Relaxed surfaces of Sc5MoTcC7 (Amm2)

Miller indices refer to the conventional cell with roughly a = 3.2 Å, b = 7.8 Å, c = 13.6 Å. A slab's termination, or an adsorbate's site, needn't be the most stable one. Unless it was free, the lattice is the bulk crystal's, which may come from another functional.

A (104) slab (35 C, 5 Mo, 25 Sc and 5 Tc atoms), relaxed in PBEsol with the first 14 atoms held:
70
Lattice="7.7679 0 0 3.884 9.3369 0 0 0 24.9033" pbc="T T F"
Tc 7.768 2.686 12.109
C 7.768 0.658 12.397
C 1.934 3.048 12.449
C 5.834 3.048 12.449
Sc 6.142 5.363 12.431
Sc 9.394 5.363 12.431
Sc 2.231 0.744 12.478
Sc 5.536 0.744 12.478
C 3.884 5.468 12.529
Sc 3.884 7.736 12.467
C 6.415 7.719 12.451
C 7.768 7.723 12.455
C 9.121 7.719 12.451
Mo 3.884 3.416 12.794
C 2.53 2.769 7.73
C 3.884 2.783 7.727
C 5.238 2.769 7.73
C 7.768 5.018 7.714
Sc 2.187 0.43 7.834
Sc 5.58 0.43 7.834
Sc 7.768 2.755 7.819
Tc 7.768 6.973 7.847
C 5.864 7.452 7.762
C 9.672 7.452 7.762
C 7.768 0.427 7.859
Sc 2.216 5.126 7.865
Sc 5.552 5.126 7.865
Mo 3.884 7.777 8.175
Tc 7.768 4.868 9.809
C 7.768 2.825 10.042
C 2.529 0.582 10.106
C 3.884 0.587 10.11
C 5.239 0.582 10.106
Sc 2.23 2.934 10.148
Sc 5.538 2.934 10.148
C 5.829 5.217 10.13
C 9.706 5.217 10.13
Sc 6.158 7.544 10.12
Sc 9.378 7.544 10.12
Sc 7.768 0.584 10.156
C 3.884 7.655 10.202
Mo 3.884 5.605 10.465
Tc 7.768 0.519 14.416
C 3.884 7.816 14.713
C 1.936 0.867 14.763
C 5.832 0.867 14.763
Sc 1.625 3.169 14.761
Sc 6.143 3.169 14.761
Sc 3.884 5.54 14.777
C 6.414 5.519 14.807
C 7.768 5.517 14.801
C 9.122 5.519 14.807
Sc 6.129 7.902 14.808
Sc 9.406 7.902 14.808
C 3.884 3.297 14.885
Mo 3.884 1.23 15.11
Tc 3.884 7.633 16.684
Sc 1.635 0.948 17.004
Sc 6.133 0.948 17.004
Sc 3.884 3.365 17.112
C 3.884 5.657 17.067
Sc 6.047 5.671 17.095
Sc 9.488 5.671 17.095
C 5.837 7.96 17.105
C 9.699 7.96 17.105
C 3.884 1.068 17.229
C 6.414 3.307 17.169
C 7.768 3.292 17.176
C 9.121 3.307 17.169
Mo 7.768 8.437 17.271

A (011) slab (14 C, 2 Mo, 10 Sc and 2 Tc atoms), relaxed in PBEsol with the first 10 atoms held:
28
Lattice="3.1954 0 0 0 7.837 0 0 0 27.6348" pbc="T T F"
Sc 0 1.79 12.01
C 0 5.735 12.004
C 1.598 0.401 12.803
Sc 1.598 4.432 13.102
Tc 0 7.125 13.438
C 0 3.064 14.197
Sc 1.598 1.404 14.8
C 0 3.73 15.375
C 0 7.652 15.364
Sc 1.598 6.044 15.927
Sc 1.598 4.884 8.032
C 0 3.447 8.463
C 0 6.151 8.971
Sc 1.598 2.144 9.231
C 0 7.433 9.298
C 0 0.688 10.021
Mo 0 4.396 10.48
Sc 1.598 6.955 10.904
C 1.598 3.252 11.195
C 0 4.4 16.556
Mo 0 0.329 17.305
Sc 1.598 3.024 17.623
C 1.598 7.006 18.014
Sc 0 5.537 18.609
C 0 1.745 18.762
C 1.598 4.199 19.676
Sc 1.598 0.596 19.779
Tc 0 3.135 20.062

A (001) slab (28 C, 4 Mo, 20 Sc and 4 Tc atoms), relaxed in PBEsol with the first 26 atoms held:
56
Lattice="6.3909 0 0 0 7.7679 0 0 0 26.9143" pbc="T T F"
Sc 1.598 1.626 10.904
Sc 4.793 1.626 10.904
Sc 1.598 6.142 10.904
Sc 4.793 6.142 10.904
C 1.598 3.884 11.047
C 4.793 3.884 11.047
C 0 0 12.64
C 3.195 0 12.64
C 0 1.353 12.634
C 3.195 1.353 12.634
C 0 6.415 12.634
C 3.195 6.415 12.634
Sc 0 3.884 12.657
Sc 3.195 3.884 12.657
C 1.598 3.884 14.257
C 4.793 3.884 14.257
Sc 1.598 1.653 14.375
Sc 4.793 1.653 14.375
Sc 1.598 6.115 14.375
Sc 4.793 6.115 14.375
Tc 0 3.884 15.538
Tc 3.195 3.884 15.538
C 0 1.95 16.034
C 3.195 1.95 16.034
C 0 5.818 16.034
C 3.195 5.818 16.034
C 1.598 0 7.525
C 4.793 0 7.525
Sc 1.598 2.217 7.764
Sc 4.793 2.217 7.764
Sc 1.598 5.55 7.764
Sc 4.793 5.55 7.764
Tc 0 0 8.665
Tc 3.195 0 8.665
C 0 1.91 9.24
C 3.195 1.91 9.24
C 0 5.858 9.24
C 3.195 5.858 9.24
Mo 0 3.884 9.692
Mo 3.195 3.884 9.692
Mo 0 0.014 16.58
Mo 3.195 7.754 16.58
Sc 1.648 2.293 17.707
Sc 4.742 2.293 17.707
Sc 1.547 5.475 17.707
Sc 4.844 5.475 17.707
C 1.598 0 17.976
C 4.793 0 17.976
C 0 3.54 18.556
C 3.195 4.228 18.556
C 3.195 3.16 19.337
C 0 4.608 19.337
Sc 0 0.158 19.457
Sc 3.195 7.61 19.457
C 3.195 1.907 19.708
C 0 5.861 19.708

A (010) slab (21 C, 3 Mo, 15 Sc and 3 Tc atoms), relaxed in PBEsol with the first 19 atoms held:
42
Lattice="3.1954 0 0 0 13.6139 0 0 0 26.2793" pbc="T T F"
C 0 6.833 11.061
Sc 1.598 8.564 11.334
Sc 1.598 5.093 11.361
C 0 10.24 11.642
C 0 3.433 11.658
Sc 1.598 11.9 11.94
Sc 1.598 1.757 11.966
C 0 0.026 12.239
C 0 0.02 13.592
Tc 0 3.929 13.592
C 1.598 5.21 13.592
Sc 0 6.81 13.592
C 1.598 8.42 13.592
Mo 0 9.735 13.592
C 0 0.026 14.945
Sc 1.598 1.757 15.218
Sc 1.598 11.9 15.245
C 0 3.433 15.526
C 0 10.24 15.542
Sc 1.598 2.057 7.422
Sc 1.598 11.594 7.452
C 0 3.532 7.681
C 0 10.132 7.682
Sc 1.598 5.102 8.072
Sc 1.598 8.584 8.118
C 0 6.831 8.367
C 1.598 1.652 9.669
Mo 0 2.959 9.714
C 0 6.826 9.718
Tc 0 10.709 9.718
C 1.598 11.979 9.675
Sc 0 0.001 9.824
Sc 1.598 5.112 15.86
Sc 1.598 8.549 15.856
C 0 6.948 16.056
C 0 6.148 17.145
Sc 0 0.028 17.297
Mo 0 3 17.422
Tc 0 10.824 17.369
C 1.598 1.745 17.473
C 1.598 11.982 17.528
C 0 5.002 17.759
